Relaxed surfaces of IrCo3Pd2 (Amm2)

Miller indices refer to the conventional cell with roughly a = 4.3 Å, b = 7.9 Å, c = 4.6 Å. A slab's termination, or an adsorbate's site, needn't be the most stable one. Unless it was free, the lattice is the bulk crystal's, which may come from another functional.

A (100) slab (6 Co, 2 Ir and 4 Pd atoms, net moment 16.1 μB), relaxed in r2SCAN with the first 6 atoms held:
12
Lattice="4.5526 0 0 2.1839 3.9946 0 0 0 20.7544" pbc="T T F"
Pd 1.46 2.611 5.897
Pd 3.745 3.966 5.897
Co 3.769 1.322 6.102
Ir 4.528 0.042 8.055
Co 2.284 1.342 8.055
Co 4.464 2.634 8.055
Co 3.809 1.255 10.218
Pd 1.482 2.574 10.22
Pd 3.767 3.93 10.22
Ir 4.487 0.111 12.346
Co 2.233 1.388 12.364
Co 4.448 2.701 12.364

A (100) slab with H2O added as an adsorbate (18 Co, 2 H, 6 Ir, 1 O and 12 Pd atoms, net moment 48.4 μB), relaxed in r2SCAN with the first 18 atoms held:
39
Lattice="6.7366 3.9946 0 -0.1848 7.9892 0 0 0 20.7544" pbc="T T F"
Pd 1.46 2.611 5.897
Pd 3.745 3.966 5.897
Pd 3.644 6.606 5.897
Pd 1.376 7.961 5.897
Pd 5.929 7.961 5.897
Pd 5.828 10.601 5.897
Co 1.4 5.317 6.102
Co 5.953 5.317 6.102
Co 3.584 9.311 6.102
Ir 2.159 4.036 8.055
Ir 6.712 4.036 8.055
Co -0.085 5.336 8.055
Co 4.468 5.336 8.055
Co 2.095 6.629 8.055
Co 6.648 6.629 8.055
Ir 4.343 8.031 8.055
Co 2.099 9.331 8.055
Co 4.279 10.623 8.055
Co 5.954 5.277 10.117
Pd 1.453 2.571 10.228
Co 1.411 5.258 10.175
Pd 3.646 6.562 10.201
Pd 1.403 7.916 10.203
Pd 5.938 7.942 10.226
Co 3.599 9.272 10.156
Pd 3.751 3.929 10.263
Pd 5.816 10.587 10.253
Ir 2.12 4.165 12.339
Ir 6.696 4.254 12.29
Ir 4.273 8.163 12.309
Co 2.282 1.388 12.358
Co 4.454 5.484 12.38
Co 2.127 6.725 12.417
Co 6.651 6.795 12.416
Co 6.608 9.446 12.355
Co 4.45 2.856 12.616
O 4.445 10.706 14.728
H 4.573 9.758 14.883
H 5.304 11.122 14.891

A (100) slab with H2O added as an adsorbate (18 Co, 2 H, 6 Ir, 1 O and 12 Pd atoms, net moment 48 μB), relaxed in r2SCAN with the first 18 atoms held:
39
Lattice="6.7366 3.9946 0 -0.1848 7.9892 0 0 0 20.7544" pbc="T T F"
Pd 1.46 2.611 5.897
Pd 3.745 3.966 5.897
Pd 3.644 6.606 5.897
Pd 1.376 7.961 5.897
Pd 5.929 7.961 5.897
Pd 5.828 10.601 5.897
Co 1.4 5.317 6.102
Co 5.953 5.317 6.102
Co 3.584 9.311 6.102
Ir 2.159 4.036 8.055
Ir 6.712 4.036 8.055
Co -0.085 5.336 8.055
Co 4.468 5.336 8.055
Co 2.095 6.629 8.055
Co 6.648 6.629 8.055
Ir 4.343 8.031 8.055
Co 2.099 9.331 8.055
Co 4.279 10.623 8.055
Pd 1.472 2.577 10.198
Pd 3.765 3.923 10.2
Co 1.432 5.255 10.209
Co 5.985 5.251 10.192
Pd 3.67 6.564 10.235
Pd 1.406 7.918 10.201
Pd 5.934 7.925 10.245
Pd 5.846 10.554 10.202
Co 3.634 9.229 10.289
Co 2.281 1.357 12.264
Co 4.462 2.659 12.32
Ir 2.153 4.05 12.345
Ir 6.711 4.047 12.342
Co -0.056 2.661 12.371
Co 4.478 5.295 12.376
Co -0.094 5.378 12.357
Co 2.071 6.617 12.354
Ir 4.361 7.952 12.432
O 4.191 8.145 14.706
H 4.149 9.101 14.849
H 3.299 7.816 14.878

A (100) slab with H2O added as an adsorbate (18 Co, 2 H, 6 Ir, 1 O and 12 Pd atoms, net moment 48.5 μB), relaxed in r2SCAN with the first 18 atoms held:
39
Lattice="6.7366 3.9946 0 -0.1848 7.9892 0 0 0 20.7544" pbc="T T F"
Co 2.223 1.402 5.906
Co 4.44 2.717 5.906
Ir 2.109 4.121 5.932
Ir 6.662 4.121 5.932
Co 4.407 5.397 5.906
Co 2.071 6.711 5.906
Co 6.624 6.711 5.906
Ir 4.293 8.116 5.932
Co 6.591 9.391 5.906
Pd 1.479 2.58 8.055
Pd 3.763 3.935 8.055
Co 1.418 5.286 8.055
Co 5.971 5.286 8.055
Pd 3.662 6.575 8.055
Pd 1.395 7.93 8.055
Pd 5.947 7.93 8.055
Co 3.602 9.28 8.055
Pd 5.846 10.57 8.055
Co 2.283 1.373 10.243
Co 4.462 2.666 10.245
Ir 2.153 4.074 10.192
Ir 6.707 4.076 10.194
Co -0.096 5.36 10.219
Co 4.461 5.364 10.22
Co 2.1 6.668 10.226
Co 6.653 6.664 10.223
Ir 4.325 8.09 10.205
Co 1.4 5.341 12.16
Co 5.95 5.345 12.16
Co 3.583 9.325 12.231
Pd 1.453 2.651 12.364
Pd 3.743 4.008 12.364
Pd 3.644 6.63 12.36
Pd 1.363 7.987 12.369
Pd 5.931 7.986 12.364
Pd 5.835 10.636 12.363
O 3.575 9.347 14.468
H 4.319 8.752 14.643
H 3.905 10.235 14.667

A (100) slab with NH3 added as an adsorbate (18 Co, 3 H, 6 Ir, 1 N and 12 Pd atoms, net moment 48.5 μB), relaxed in r2SCAN with the first 18 atoms held:
40
Lattice="6.7366 3.9946 0 -0.1848 7.9892 0 0 0 20.7544" pbc="T T F"
Co 2.223 1.402 5.906
Co 4.44 2.717 5.906
Ir 2.109 4.121 5.932
Ir 6.662 4.121 5.932
Co 4.407 5.397 5.906
Co 2.071 6.711 5.906
Co 6.624 6.711 5.906
Ir 4.293 8.116 5.932
Co 6.591 9.391 5.906
Pd 1.479 2.58 8.055
Pd 3.763 3.935 8.055
Co 1.418 5.286 8.055
Co 5.971 5.286 8.055
Pd 3.662 6.575 8.055
Pd 1.395 7.93 8.055
Pd 5.947 7.93 8.055
Co 3.602 9.28 8.055
Pd 5.846 10.57 8.055
Co 2.262 1.357 10.217
Co 4.463 2.662 10.217
Ir 2.141 4.068 10.188
Ir 6.676 4.1 10.212
Co -0.102 5.358 10.219
Co 4.462 5.363 10.25
Co 6.631 6.649 10.25
Co 2.087 6.655 10.219
Ir 4.327 8.059 10.189
Co 1.391 5.334 12.159
Co 3.577 9.325 12.157
Co 5.953 5.316 12.282
Pd 1.463 2.638 12.357
Pd 3.721 3.977 12.357
Pd 3.623 6.633 12.359
Pd 1.373 7.974 12.358
Pd 5.917 7.994 12.359
Pd 5.819 10.611 12.357
N 5.924 5.372 14.423
H 6.433 4.573 14.788
H 4.973 5.337 14.779
H 6.363 6.219 14.771

A (100) slab with NH3 added as an adsorbate (18 Co, 3 H, 6 Ir, 1 N and 12 Pd atoms, net moment 47.9 μB), relaxed in r2SCAN with the first 18 atoms held:
40
Lattice="6.7366 3.9946 0 -0.1848 7.9892 0 0 0 20.7544" pbc="T T F"
Pd 1.46 2.611 5.897
Pd 3.745 3.966 5.897
Pd 3.644 6.606 5.897
Pd 1.376 7.961 5.897
Pd 5.929 7.961 5.897
Pd 5.828 10.601 5.897
Co 1.4 5.317 6.102
Co 5.953 5.317 6.102
Co 3.584 9.311 6.102
Ir 2.159 4.036 8.055
Ir 6.712 4.036 8.055
Co -0.085 5.336 8.055
Co 4.468 5.336 8.055
Co 2.095 6.629 8.055
Co 6.648 6.629 8.055
Ir 4.343 8.031 8.055
Co 2.099 9.331 8.055
Co 4.279 10.623 8.055
Pd 1.475 2.551 10.19
Pd 3.715 3.91 10.202
Co 1.406 5.241 10.205
Co 5.966 5.245 10.226
Pd 3.645 6.561 10.203
Pd 5.901 7.913 10.21
Co 3.583 9.228 10.184
Pd 5.834 10.557 10.24
Pd 1.336 7.892 10.272
Ir 0.752 4.013 12.328
Ir 3.008 8.045 12.349
Co 0.743 1.343 12.363
Co 3.018 2.615 12.371
Ir 5.244 4.066 12.353
Co 2.983 5.297 12.371
Co 5.214 6.666 12.4
Co 5.193 9.333 12.413
Co 0.677 6.66 12.579
N 0.713 6.706 14.66
H 0.655 5.762 15.028
H 1.576 7.132 14.983
H -0.071 7.246 15.01

A (100) slab (18 Co, 6 Ir and 12 Pd atoms, net moment 48 μB), relaxed in r2SCAN with the first 18 atoms held:
36
Lattice="6.7366 3.9946 0 -0.1848 7.9892 0 0 0 20.7544" pbc="T T F"
Pd 1.46 2.611 5.897
Pd 3.745 3.966 5.897
Pd 3.644 6.606 5.897
Pd 1.376 7.961 5.897
Pd 5.929 7.961 5.897
Pd 5.828 10.601 5.897
Co 1.4 5.317 6.102
Co 5.953 5.317 6.102
Co 3.584 9.311 6.102
Ir 2.159 4.036 8.055
Ir 6.712 4.036 8.055
Co -0.085 5.336 8.055
Co 4.468 5.336 8.055
Co 2.095 6.629 8.055
Co 6.648 6.629 8.055
Ir 4.343 8.031 8.055
Co 2.099 9.331 8.055
Co 4.279 10.623 8.055
Pd 1.468 2.561 10.221
Pd 3.721 3.912 10.216
Co 1.418 5.221 10.245
Pd 3.659 6.548 10.209
Pd 1.368 7.914 10.213
Pd 5.905 7.91 10.213
Co 3.595 9.237 10.198
Pd 5.84 10.554 10.217
Co 5.971 5.227 10.257
Co 0.724 6.579 12.349
Co 0.767 1.257 12.379
Co 3.011 2.559 12.361
Ir 0.733 4.005 12.367
Ir 5.272 3.971 12.372
Co 3.017 5.269 12.397
Co 5.23 6.617 12.359
Ir 2.964 7.983 12.354
Co 5.167 9.314 12.402

A (100) slab with H2O added as an adsorbate (18 Co, 2 H, 6 Ir, 1 O and 12 Pd atoms, net moment 48 μB), relaxed in r2SCAN with the first 18 atoms held:
39
Lattice="6.7366 3.9946 0 -0.1848 7.9892 0 0 0 20.7544" pbc="T T F"
Pd 1.46 2.611 5.897
Pd 3.745 3.966 5.897
Pd 3.644 6.606 5.897
Pd 1.376 7.961 5.897
Pd 5.929 7.961 5.897
Pd 5.828 10.601 5.897
Co 1.4 5.317 6.102
Co 5.953 5.317 6.102
Co 3.584 9.311 6.102
Ir 2.159 4.036 8.055
Ir 6.712 4.036 8.055
Co -0.085 5.336 8.055
Co 4.468 5.336 8.055
Co 2.095 6.629 8.055
Co 6.648 6.629 8.055
Ir 4.343 8.031 8.055
Co 2.099 9.331 8.055
Co 4.279 10.623 8.055
Pd 3.735 3.919 10.201
Co 1.417 5.227 10.227
Co 5.978 5.245 10.23
Pd 3.648 6.55 10.19
Pd 1.354 7.926 10.24
Pd 5.904 7.907 10.223
Co 3.605 9.229 10.204
Pd 5.85 10.551 10.203
Pd 1.471 2.557 10.252
Co 3.105 2.568 12.335
Ir 5.308 3.989 12.344
Co 5.203 6.571 12.349
Ir 3.005 7.998 12.34
Ir 0.733 4.036 12.365
Co 2.971 5.267 12.37
Co 0.71 6.645 12.369
Co 5.217 9.294 12.408
Co 0.837 1.358 12.577
O 0.766 1.169 14.695
H 6.695 4.653 14.86
H 1.316 8.551 14.868
